Relaxed structures: amorphous SiO2/HfO2 with an oxide layer of 75% Sn and 25% Ta

Each slab has the added oxide between SiO2 below and HfO2 above. Learned potentials melted, quenched and relaxed it. DFT then relaxed only its middle, for up to 12 steps.

A slab (Hf24O113Si24Sn6Ta2), relaxed in r2SCAN:
169
Lattice="10.5 0 0 0 10.5 0 0 0 29" pbc="T T F"
O 3.003 5.303 5.029
O 2.218 7.992 5.062
O 0.328 6.162 5.262
O 0.389 10.054 5.299
O 3.007 0.001 5.591
O 3.948 2.685 5.582
Si 1.937 6.441 5.567
O 8.006 0.011 5.72
O 5.602 4.932 5.809
O 9.13 8.247 5.788
Si 1.809 9.397 5.824
Si 4.059 4.326 5.875
O 8.254 5.712 6.026
Si 9.542 6.713 6.14
Si 9.46 9.825 6.083
Si 3.913 1.186 6.301
O 5.473 0.71 6.457
Si 6.841 5.403 6.806
Si 6.946 0.243 6.963
O 2.064 6.485 7.192
O 3.537 4.511 7.355
O 1.465 8.93 7.387
O 6.519 6.773 7.629
O 9.767 10.467 7.573
O 3.166 1.264 7.747
O 10.076 6.903 7.666
O 6.835 9.361 7.833
O 7.665 1.368 7.914
O 7.048 4.171 7.861
Si 1.074 7.456 8.027
Si 9.141 1.09 8.589
Si 6.793 7.977 8.688
O 10.055 2.446 8.825
Si 3.383 4.444 8.943
O 2.166 3.328 9.081
Si 3.419 0.68 9.282
O 4.905 4.082 9.314
O 3.532 9.541 9.313
Si 6.507 4.165 9.415
O 8.277 8.111 9.387
Si 0.638 3.373 9.593
O 0.223 4.899 9.649
O 1.063 7.421 9.626
O 5.537 7.886 9.694
O 4.811 1.35 9.751
O 9.061 0.235 9.938
O 3.099 5.596 10.021
O 7.193 5.417 10.177
Si 4.376 8.692 10.433
O 2.394 1.056 10.532
O 6.586 2.955 10.504
Si 8.717 9.235 10.495
Si 0.445 6.242 10.592
Si 5.156 2.326 11.012
O 9.432 6.461 11.083
O 0.738 2.795 11.18
O 7.313 9.297 11.283
O 3.67 3.117 11.422
O 10.013 8.987 11.447
Si 8.19 5.526 11.488
O 4.806 9.81 11.528
O 3.64 7.706 11.57
Si 2.284 2.229 11.678
O 8.607 4.037 11.949
O 1.325 6.113 11.913
O 7.938 1.238 12.022
Sn 3.264 5.679 12.072
O 5.42 1.592 12.412
Ta 6.607 0.017 12.519
Sn 9.447 2.336 12.543
O 1.912 9.76 12.465
O 7.486 6.375 12.665
Si 0.342 9.527 12.725
O 5.011 5.745 13.04
O 10.288 0.535 13.169
Sn 3.596 9.059 13.154
O 1.992 2.265 13.285
O 10.422 3.78 13.735
O 2.599 4.734 13.694
Si 6.402 6.043 13.835
O 5.319 9.63 13.87
O 7.699 9.85 13.939
O 0.004 8.677 14.073
Si 1.556 3.652 14.209
O 8.697 2.003 14.53
O 7.061 4.727 14.616
O 2.767 7.966 14.563
O 6.303 7.22 14.938
Sn 9.278 0.04 15.015
Sn 8.778 3.912 15.046
Ta 1.265 8.166 15.69
Sn 6.212 9.057 15.683
O 1.338 3.687 15.794
O 0.71 6.481 16.034
O 0.425 10.079 16.075
O 4.496 9.853 16.244
O 7.864 10.095 16.339
O 9.056 3.952 16.91
O 2.007 8.593 17.387
Hf 1.104 4.805 17.523
O 6.32 8.785 17.801
O 2.887 3.567 17.922
O 6.09 3.653 18.014
O 2.686 6.038 17.978
O 6.127 6.128 18.036
O 2.611 0.705 18.103
O 9.6 0.932 18.076
O 9.606 8.846 18.088
O 6.167 0.832 18.171
O 9.688 5.933 18.205
Hf 4.446 10.231 18.17
Hf 7.82 4.95 18.313
Hf 0.776 10.147 18.265
Hf 7.934 10.082 18.444
Hf 4.423 4.803 18.468
O 0.661 3.44 19.024
O 4.255 8.639 19.379
Hf 2.649 2.255 19.473
Hf 2.525 7.425 19.5
Hf 9.694 7.429 19.546
Hf 6.113 7.534 19.491
Hf 9.671 2.236 19.603
Hf 6.148 2.292 19.555
O 8.037 3.447 19.6
O 0.985 8.751 19.741
O 4.394 3.455 19.928
O 7.814 8.655 19.865
O 7.898 0.946 20.047
O 0.887 1.002 20.005
O 4.364 0.984 19.969
O 0.938 6.217 20.039
O 4.376 6.184 20.005
O 7.84 6.166 19.984
O 2.636 2.101 21.679
O 6.133 2.102 21.675
O 9.634 2.103 21.676
O 2.636 7.349 21.662
O 9.643 7.349 21.66
O 6.139 7.352 21.661
O 2.639 4.819 21.862
O 6.138 4.822 21.854
O 9.638 4.822 21.86
O 2.637 10.074 21.866
O 6.136 10.076 21.87
O 9.639 10.075 21.864
Hf 0.889 5.936 22.142
Hf 4.388 5.938 22.141
Hf 7.888 5.94 22.14
Hf 0.888 0.69 22.158
Hf 4.387 0.691 22.162
Hf 7.888 0.691 22.159
Hf 9.639 8.598 23.247
Hf 2.638 3.354 23.26
Hf 6.137 3.357 23.255
Hf 9.636 3.355 23.258
Hf 2.637 8.598 23.25
Hf 6.138 8.6 23.252
O 0.883 2.056 23.633
O 4.389 2.059 23.636
O 7.885 2.061 23.631
O 0.887 7.3 23.618
O 4.391 7.306 23.613
O 7.89 7.307 23.613
O 0.888 4.499 23.676
O 4.389 4.503 23.676
O 7.885 4.505 23.674
O 0.888 9.743 23.68
O 4.384 9.746 23.685
O 7.891 9.747 23.68

A slab (Hf24O113Si24Sn6Ta2), relaxed in r2SCAN:
169
Lattice="10.5 0 0 0 10.5 0 0 0 29" pbc="T T F"
O 5.545 3.432 5.123
O 0.218 3.483 5.118
O 7.656 1.917 5.192
O 2.867 2.865 5.156
O 0.972 0.906 5.254
O 0.403 8.743 5.311
O 8.999 10.304 5.311
O 10.279 6.094 5.429
O 8.203 4.44 5.527
Si 1.363 2.436 5.645
Si 7.058 3.302 5.739
O 2.228 7.192 5.841
Si 0.024 10.211 5.833
Si 9.795 4.607 5.878
Si 4.264 2.882 6.002
Si 7.805 0.562 6.056
Si 0.621 7.326 6.052
O 6.435 10.212 6.052
O 4.045 9.175 6.301
O 4.459 1.349 6.531
Si 3.308 7.849 6.85
Si 5.028 10.358 6.834
O 4.31 6.599 7.14
O 1.403 2.57 7.266
O 6.815 3.069 7.31
O 4.238 3.925 7.26
O 10.083 4.404 7.49
O 0.079 10.281 7.47
O 8.265 0.832 7.601
O 0.199 7.421 7.636
O 2.075 5.135 7.671
Si 3.682 5.298 7.893
Si 1.043 3.939 8.066
O 2.537 8.238 8.239
O 5.268 10.115 8.414
Si 9.358 0.05 8.523
O 8.515 9.213 8.819
Si 6.622 3.219 8.892
Si 1.07 7.978 8.851
O 6.417 4.794 9.14
O 5.301 2.404 9.343
O 3.856 5.155 9.454
O 7.056 7.228 9.495
O 1.372 3.967 9.697
O 0.539 9.292 9.713
O 9.722 1.024 9.774
O 7.826 2.711 9.827
Si 7.768 8.545 10.051
Si 5.019 9.673 10.051
O 0.743 7.012 10.154
Si 6.749 5.856 10.289
Si 2.766 4.471 10.462
O 4.197 8.294 10.608
O 6.54 9.443 10.664
O 4.42 0.499 10.826
Si 8.813 1.895 10.809
Si 4.691 2.135 10.814
O 3.367 3.07 11.042
O 8.086 5.459 11.046
Si 0.09 8.308 10.971
O 8.95 8.296 11.157
O 5.526 6.104 11.332
O 2.849 5.763 11.489
Si 4.114 6.88 11.567
O 9.643 2.96 11.733
O 8.103 0.808 11.783
O 5.804 2.639 11.889
O 0.757 8.631 12.368
Sn 8.979 4.622 12.514
O 9.97 6.152 13.162
O 4.071 7.167 13.159
Sn 7.466 10.427 13.372
Sn 5.749 3.169 13.78
O 7.511 4.326 13.771
Hf 10.285 7.907 13.937
O 4.127 2.084 14.003
O 8.83 9.224 13.99
O 2.844 9.182 14.075
O 5.854 9.654 14.215
O 7.091 1.666 14.381
Si 3.24 7.667 14.458
Sn 3.582 0.368 14.657
O 1.785 6.902 14.718
O 1.754 0.902 15.121
O 5.462 4.603 15.105
O 9.551 2.104 15.159
O 1.06 4.068 15.639
Si 8.06 1.986 15.721
O 9.112 5.387 15.661
O 7.117 7.196 15.735
Ta 7.258 5.135 15.779
O 4.148 7.591 15.827
O 10.185 7.577 15.94
Hf 0.789 2.165 16.132
Sn 5.84 8.801 16.113
Ta 0.747 5.833 16.156
O 7.426 3.285 16.398
O 4.464 10.449 16.362
O 7.869 0.698 16.649
O 2.282 5.812 17.262
Hf 8.643 7.263 17.414
O 7.407 8.938 17.582
O 2.314 2.052 17.71
O 7.362 5.599 17.663
O 10.242 1.602 17.841
O 10.254 5.88 17.855
O 4.978 8.754 18.032
O 4.844 2.034 18.108
O 4.732 5.419 18.123
O 9.93 8.904 18.144
O 2.422 8.975 18.052
Hf 3.556 7.212 18.246
Sn 8.877 0.094 18.256
Hf 3.572 0.22 18.319
Hf 3.675 3.69 18.324
O 7.3 0.298 19.476
Hf 0.871 2.035 19.529
O 7.224 3.665 19.542
O 2.07 3.885 19.451
Hf 6.325 5.462 19.488
O 7.445 7.22 19.521
Hf 0.936 8.88 19.549
Hf 6.185 2.047 19.624
Hf 0.687 5.479 19.631
O 2.114 7.042 19.629
Hf 6.293 8.852 19.571
O 2.041 0.331 19.674
O 4.782 0.121 19.961
O 10.042 0.246 20.009
O 4.716 3.668 20.047
O 10.155 3.699 20.044
O 4.854 7.234 19.995
O 10.164 7.221 20.115
O 0.733 1.959 21.675
O 5.981 1.958 21.673
O 0.734 5.46 21.676
O 5.984 5.46 21.675
O 0.733 8.958 21.674
O 5.984 8.958 21.675
O 3.455 1.957 21.869
O 8.705 1.956 21.869
O 3.454 5.455 21.87
O 8.706 5.456 21.87
O 3.456 8.954 21.87
O 8.705 8.956 21.87
Hf 4.568 0.206 22.157
Hf 9.819 0.206 22.157
Hf 4.569 3.705 22.158
Hf 9.82 3.705 22.158
Hf 4.57 7.206 22.16
Hf 9.819 7.207 22.159
Hf 1.983 1.954 23.258
Hf 7.232 1.954 23.259
Hf 1.983 5.454 23.261
Hf 7.234 5.454 23.26
Hf 1.984 8.953 23.26
Hf 7.233 8.954 23.259
O 0.687 0.208 23.632
O 5.937 0.209 23.631
O 0.687 3.708 23.633
O 5.938 3.708 23.63
O 0.687 7.21 23.634
O 5.936 7.208 23.634
O 3.129 0.204 23.681
O 8.379 0.204 23.681
O 3.129 3.704 23.684
O 8.379 3.704 23.683
O 3.128 7.202 23.683
O 8.378 7.204 23.682

A slab (Hf24O113Si24Sn6Ta2), relaxed in r2SCAN:
169
Lattice="10.5 0 0 0 10.5 0 0 0 29" pbc="T T F"
O 1.528 5.65 5.042
O 10.086 7.745 5.142
O 2.357 2.89 5.244
O 7.409 8.107 5.23
O 4.692 8.739 5.183
O 2.846 0.21 5.291
O 0.362 1.265 5.317
O 3.949 4.829 5.667
Si 0.961 7.053 5.724
O 2.122 8.178 5.662
O 8.904 10.155 5.711
Si 1.901 1.433 5.805
Si 2.369 4.428 5.797
O 8.444 2.309 5.943
Si 8.849 8.543 5.863
Si 3.306 9.261 5.889
O 6.804 4.389 5.956
Si 5.981 8.136 5.993
Si 9.491 1.085 6.163
Si 5.364 5.053 6.437
O 5.612 6.641 6.477
Si 8.04 3.655 6.766
O 9.398 4.539 7.018
O 0.579 6.617 7.241
O 1.598 4.3 7.253
O 6.166 9.104 7.301
O 1.927 1.31 7.438
O 8.875 8.168 7.437
O 3.611 9.394 7.489
O 9.86 1.13 7.75
Si 0.256 5.11 7.756
O 5.057 4.369 7.868
O 7.438 3.297 8.243
Si 4.966 9.235 8.38
Si 0.757 1.27 8.555
Si 6.087 3.828 9.009
Si 8.972 8.094 9.078
O 4.96 7.873 9.251
O 10.464 8.598 9.337
O 0.402 2.55 9.446
O 0.575 5.009 9.394
O 4.985 10.474 9.382
O 1.352 0.194 9.576
O 5.357 2.581 9.716
O 8.95 6.555 9.651
O 2.474 8.222 9.772
O 2.833 3.259 9.97
O 7.944 8.956 10.033
Si 1.22 9.192 10.116
Si 1.296 3.652 10.156
O 6.221 4.957 10.192
Si 3.877 7.813 10.465
Si 4.144 2.715 10.776
Si 4.858 10.459 11.004
O 4.084 6.357 11.106
Sn 10.125 5.944 11.15
O 3.977 1.252 11.444
Si 5.234 5.264 11.483
O 4.181 9.058 11.486
O 6.361 0.021 11.559
O 0.903 4.021 11.646
O 1.321 6.775 11.627
Si 7.505 9.366 11.576
O 0.958 9.303 11.692
O 4.507 3.855 11.858
O 6.901 8.09 12.361
O 8.701 10.004 12.402
O 9.259 5.08 12.645
O 9.758 1.871 12.693
Si 0.955 7.995 12.666
O 6.008 5.746 12.795
O 9.972 7.533 13.178
Si 9.32 0.535 13.479
Hf 0.042 3.477 13.474
Si 6.38 7.131 13.567
O 1.973 8.255 13.877
O 0.102 10.332 14.13
O 5.061 7.709 14.341
O 0.932 5.235 14.373
O 8.2 0.966 14.634
O 8.888 3.968 14.599
Hf 9.374 6.127 14.604
O 7.537 6.807 14.639
O 0.829 2.427 15.016
Sn 0.953 9.105 15.381
Sn 8.05 2.593 15.694
O 0.092 7.398 15.871
Ta 4.245 8.342 15.961
Ta 1.48 5.673 16.143
O 2.922 6.928 16.12
O 2.823 9.633 16.125
O 5.852 9.236 16.431
O 6.581 3.386 16.613
O 2.577 4.265 16.566
O 10.063 5.116 16.554
Sn 0.604 1.645 16.749
O 10.364 10.216 16.747
O 9.29 2.467 17.264
O 4.317 8.128 17.988
O 1.718 0.736 18.187
O 8.062 8.088 18.205
O 7.984 0.15 18.315
O 1.092 3.075 18.264
O 4.587 5.474 18.297
O 1.23 5.685 18.302
O 4.484 2.933 18.356
Hf 6.16 4.174 18.387
Hf 9.92 4.355 18.437
O 8.015 5.156 18.424
Hf 6.315 9.381 18.391
O 4.58 0.129 18.47
O 1.1 8.527 18.459
Hf 9.647 9.312 18.529
Hf 2.912 4.168 18.607
Sn 2.857 9.518 18.649
O 6.57 2.671 19.688
Hf 4.629 1.562 19.85
Hf 8.007 6.709 19.783
O 6.205 7.912 19.84
Hf 8.132 1.429 19.874
Hf 1.136 1.696 19.92
O 9.717 2.704 19.881
Sn 4.535 6.772 19.866
Hf 1.098 6.958 19.888
O 9.752 7.89 20.039
O 2.924 7.999 20.12
O 9.927 0.127 20.153
O 2.818 2.754 20.17
O 9.918 5.427 20.22
O 2.783 0.215 20.346
O 6.35 0.185 20.317
O 6.279 5.411 20.296
O 2.845 5.451 20.297
O 1.088 1.309 21.956
O 4.589 1.308 21.957
O 8.091 1.31 21.957
O 1.091 6.557 21.955
O 4.59 6.558 21.952
O 8.089 6.56 21.955
O 1.094 4.031 22.151
O 4.592 4.031 22.152
O 8.092 4.033 22.15
O 1.096 9.283 22.153
O 4.592 9.281 22.153
O 8.092 9.283 22.151
Hf 2.843 5.146 22.439
Hf 6.342 5.146 22.438
Hf 9.843 5.146 22.437
Hf 2.845 10.396 22.442
Hf 6.342 10.397 22.442
Hf 9.844 10.396 22.44
Hf 1.092 2.56 23.54
Hf 4.592 2.561 23.542
Hf 8.093 2.561 23.54
Hf 1.093 7.81 23.539
Hf 4.592 7.809 23.539
Hf 8.091 7.81 23.539
O 2.84 1.268 23.912
O 6.342 1.268 23.912
O 9.842 1.264 23.912
O 2.844 6.517 23.909
O 6.34 6.517 23.909
O 9.841 6.514 23.91
O 2.843 3.709 23.969
O 6.343 3.708 23.966
O 9.842 3.706 23.963
O 2.843 8.958 23.971
O 6.342 8.957 23.968
O 9.843 8.954 23.963

A slab (Hf24O113Si24Sn6Ta2), relaxed in r2SCAN:
169
Lattice="10.5 0 0 0 10.5 0 0 0 29" pbc="T T F"
O 2.196 9.582 5.015
O 3.457 1.497 5.154
O 4.907 9.695 5.174
O 2.229 6.995 5.3
O 3.56 4.339 5.397
O 10.252 8.343 5.531
Si 3.481 10.419 5.585
Si 1.383 8.343 5.734
O 7.583 8.795 5.785
Si 3.714 2.834 6.084
Si 2.72 5.62 6.064
O 10.402 2.577 6.295
Si 6.082 9.27 6.25
O 9.355 0.16 6.37
O 1.267 4.969 6.385
Si 9.071 9.065 6.441
O 5.261 2.635 6.605
O 6.335 0.138 7.066
Si 0.986 3.529 7.059
O 5.471 8.047 7.114
Si 9.438 1.567 7.151
O 2.467 2.821 7.181
O 3.37 10.364 7.226
O 7.912 2.169 7.304
O 3.667 6.087 7.31
O 1.453 8.596 7.34
Si 6.341 1.71 7.421
O 9.073 8.654 8.03
Si 4.519 7.212 8.123
Si 2.511 9.425 8.244
O 0.241 3.894 8.432
O 10.253 1.353 8.545
O 9.43 6.233 8.771
O 3.45 8.221 8.834
O 5.899 1.866 8.98
O 5.274 6.256 9.177
Si 8.854 7.672 9.291
O 1.881 10.395 9.323
Si 9.921 4.846 9.483
O 7.276 7.893 9.642
Si 0.873 1.099 9.701
O 8.701 3.993 10.135
O 1.755 2.381 10.234
Si 6.223 1.251 10.425
O 6.039 10.143 10.378
O 0.447 5.202 10.68
O 3.224 5.662 10.653
Si 4.785 6.17 10.735
O 9.577 7.985 10.736
Si 6.426 8.633 10.826
O 7.688 1.713 10.934
O 0.1 0.398 10.974
Sn 2.031 4.176 11.054
O 5.12 7.737 11.18
O 5.065 1.761 11.496
Si 8.439 3.083 11.463
O 5.522 5.106 11.665
O 9.967 2.657 12.023
Si 8.719 7.769 12.118
O 7.45 8.813 12.083
O 8.104 6.297 12.179
Si 0.009 1.176 12.351
O 7.646 3.664 12.696
O 3.846 10.252 12.832
Si 4.829 1.076 12.919
O 2.256 4.013 12.987
O 1.587 1.076 13.051
Sn 6.696 5.362 13.226
O 9.639 0.532 13.533
O 6.316 0.669 13.512
O 9.551 8.063 13.489
Si 2.429 10.207 13.614
O 5.318 6.94 13.819
O 1.64 8.857 13.893
O 4.108 1.963 14.11
Sn 2.139 2.759 14.415
Si 9.917 1.127 15.046
O 0.273 2.506 15.022
O 6.282 4.494 14.975
O 8.263 6.359 15.021
Si 8.968 7.802 14.972
O 2.698 0.098 15.225
Ta 7.008 0.217 15.175
O 7.919 9.09 15.213
Sn 4.755 7.8 15.417
O 8.406 1.429 15.551
O 5.211 9.835 15.572
O 0.063 0.002 15.947
Sn 1.298 8.969 15.971
Ta 4.155 1.093 16.148
O 10.119 7.802 16.137
O 2.928 2.632 16.279
O 2.968 7.818 16.311
O 6.031 1.5 16.416
Sn 7.139 5.454 16.44
O 6.208 7.284 16.612
O 3.763 0.565 17.809
O 6.272 4.526 17.952
O 8.184 6.294 18.026
O 1.185 8.922 18.037
O 8.448 3.582 18.144
O 1.018 1.088 18.288
O 8.211 1.126 18.279
O 4.501 6.276 18.283
O 1.105 6.426 18.284
Hf 6.605 2.494 18.377
O 1.034 3.616 18.354
O 4.627 8.759 18.41
O 8.045 8.775 18.381
O 4.534 2.994 18.5
Hf 9.849 7.526 18.498
Hf 2.888 7.445 18.624
Hf 2.629 2.34 18.664
Hf 6.289 7.567 18.7
Hf 9.897 2.258 18.756
O 6.143 0.83 19.585
Hf 4.685 4.801 19.672
Hf 8.074 4.915 19.73
Hf 1.089 5.016 19.827
Hf 1.077 10.187 19.784
Hf 4.507 10.191 19.824
Hf 8.025 10.23 19.764
O 9.764 6.102 19.962
O 2.819 0.868 20.106
O 2.875 6.028 20.074
O 6.382 6.105 20.083
O 9.966 8.769 20.125
O 9.832 0.792 20.171
O 6.508 3.479 20.229
O 2.754 8.789 20.203
O 2.79 3.581 20.254
O 9.819 3.565 20.307
O 6.325 8.895 20.293
O 1.094 4.704 21.919
O 4.593 4.702 21.921
O 8.096 4.704 21.92
O 1.094 9.952 21.901
O 4.59 9.951 21.901
O 8.093 9.952 21.903
O 1.095 2.181 22.11
O 4.598 2.178 22.11
O 8.097 2.18 22.111
O 1.094 7.425 22.102
O 4.595 7.426 22.104
O 8.095 7.425 22.103
Hf 2.847 3.295 22.406
Hf 6.346 3.294 22.407
Hf 9.846 3.296 22.406
Hf 2.845 8.543 22.386
Hf 6.346 8.543 22.386
Hf 9.845 8.541 22.386
Hf 1.096 0.706 23.489
Hf 4.596 0.704 23.489
Hf 8.097 0.706 23.49
Hf 1.095 5.962 23.499
Hf 4.595 5.963 23.5
Hf 8.095 5.962 23.5
O 2.846 1.856 23.925
O 6.348 1.855 23.928
O 9.846 1.855 23.928
O 2.843 4.67 23.875
O 6.345 4.671 23.874
O 9.844 4.67 23.875
O 2.844 7.112 23.919
O 6.345 7.113 23.921
O 9.845 7.111 23.921
O 2.846 9.917 23.854
O 6.344 9.917 23.853
O 9.848 9.915 23.854

A slab (Hf24O113Si24Sn6Ta2), relaxed in r2SCAN:
169
Lattice="10.5 0 0 0 10.5 0 0 0 30" pbc="T T F"
O 2.8 1.732 5.42
O 3.78 4.45 5.513
O 2.109 9.531 5.653
O 5.702 6.305 5.768
O 2.849 6.98 5.845
Si 3.501 2.99 6.203
Si 4.111 5.93 6.164
O 8.087 7.658 6.239
Si 2.239 0.499 6.351
Si 1.842 8.138 6.494
O 8.111 5.045 6.641
Si 7.133 6.383 6.641
O 0.204 7.961 6.551
O 4.866 2.257 6.693
O 0.777 1.049 6.778
O 9.102 10.183 6.756
Si 9.228 8.556 7.008
O 8.94 2.442 7.066
Si 9.775 1.052 7.365
O 2.535 3.349 7.467
O 3.264 0.193 7.632
Si 8.142 3.76 7.666
O 4.159 5.885 7.788
O 6.579 3.515 7.944
O 2.259 8.384 8.063
Si 5.511 2.351 8.167
O 6.653 6.576 8.183
O 4.837 8.443 8.197
Si 3.508 9.333 8.526
Si 5.133 6.892 8.631
O 8.918 8.432 8.599
O 6.283 1.079 8.813
O 9.939 0.973 8.985
Si 2.794 3.078 9.036
O 4.367 2.756 9.236
O 8.663 4.085 9.177
O 1.863 1.816 9.527
O 2.311 4.305 9.943
Si 8.125 8.874 9.995
O 3.886 9.711 10.062
Si 0.594 1.038 10.172
O 4.803 6.572 10.16
O 6.487 8.715 10.159
Si 7.042 1.097 10.294
O 8.216 10.468 10.341
Si 7.955 4.085 10.632
O 1.095 10.036 10.672
O 7.521 2.531 10.822
Si 5.292 9.604 10.915
O 6.661 4.988 11.066
O 5.854 0.585 11.248
O 8.803 8.013 11.204
O 9.209 4.617 11.448
Si 5.22 5.656 11.43
O 10.479 1.802 11.486
Si 2.528 4.238 11.553
O 4.088 4.569 11.755
O 1.344 5.182 12.139
O 2.624 7.969 12.086
Si 1.635 9.3 12.062
O 2.381 2.775 12.18
O 5.002 9.076 12.381
Si 10.293 4.977 12.567
O 5.056 6.619 12.718
Si 9.42 7.884 12.696
O 0.209 8.881 12.806
O 2.558 10.318 12.881
Si 4.053 7.906 12.963
Si 10.214 2.099 13.079
O 9.799 6.399 13.123
O 8.794 1.362 13.413
O 10.187 3.671 13.515
Sn 2.664 1.572 13.668
O 8.344 8.389 13.875
O 0.773 1.464 14.139
O 4.436 2.049 14.283
O 3.865 8.075 14.522
Sn 8.806 10.32 14.576
O 6.98 10.303 15.206
O 7.55 5.481 15.412
Sn 5.502 1.012 15.564
Sn 7.348 7.364 15.674
O 10.178 9.752 15.72
O 0.262 6.231 15.808
O 1.962 3.962 16.227
O 5.134 4.521 16.234
O 4.263 10.248 16.188
Ta 3.733 8.421 16.466
O 8.964 3.472 16.604
O 2.99 6.58 16.556
Hf 0.323 8.05 16.585
O 2.025 9.076 16.595
O 5.709 7.626 16.697
Sn 0.125 4.526 16.808
Hf 7.104 4.206 16.915
O 8.771 7.721 16.928
O 6.055 2.241 16.96
Ta 3.511 4.835 16.998
O 3.327 3.461 18.444
O 4.092 8.534 18.422
O 0.408 3.168 18.544
O 7.213 5.637 18.46
O 10.344 5.621 18.518
O 0.165 8.324 18.559
O 4.163 5.732 18.651
O 7.443 0.584 18.765
O 0.365 0.666 18.825
O 3.892 0.889 18.842
O 7.427 3.116 18.775
O 7.293 8.246 18.929
Sn 5.741 1.779 19.025
Hf 5.561 7.243 19.034
Hf 9.025 7.223 19.049
Hf 2.052 1.912 19.126
Hf 9.157 1.88 19.144
O 5.443 3.386 20.234
Hf 0.456 9.64 20.245
Hf 3.784 9.73 20.231
Hf 7.306 4.521 20.294
Hf 0.374 4.582 20.257
Hf 3.693 4.584 20.277
Hf 7.351 9.724 20.329
O 2.15 8.674 20.396
O 9.161 3.369 20.505
O 9.154 8.626 20.545
O 2.02 3.274 20.577
O 5.482 8.612 20.555
O 5.689 0.63 20.724
O 2.1 0.652 20.726
O 9.058 0.667 20.739
O 2.034 5.776 20.693
O 5.664 5.902 20.703
O 8.977 5.905 20.68
O 0.33 4.741 22.389
O 3.831 4.74 22.385
O 7.331 4.739 22.387
O 0.33 9.99 22.385
O 3.831 9.988 22.386
O 7.33 9.989 22.387
O 0.331 2.017 22.583
O 3.831 2.016 22.582
O 7.332 2.017 22.584
O 0.332 7.268 22.58
O 3.831 7.267 22.584
O 7.332 7.266 22.583
Hf 2.08 0.904 22.868
Hf 5.581 0.903 22.87
Hf 9.08 0.905 22.87
Hf 2.08 6.154 22.871
Hf 5.581 6.154 22.871
Hf 9.082 6.154 22.871
Hf 0.331 3.49 23.971
Hf 3.831 3.49 23.969
Hf 7.331 3.491 23.971
Hf 0.331 8.739 23.969
Hf 3.832 8.74 23.971
Hf 7.333 8.739 23.97
O 2.084 4.784 24.343
O 5.577 4.784 24.344
O 9.078 4.786 24.345
O 2.079 10.034 24.341
O 5.58 10.034 24.344
O 9.08 10.034 24.343
O 2.08 2.343 24.394
O 5.581 2.344 24.395
O 9.082 2.345 24.396
O 2.08 7.593 24.395
O 5.582 7.594 24.395
O 9.084 7.593 24.396
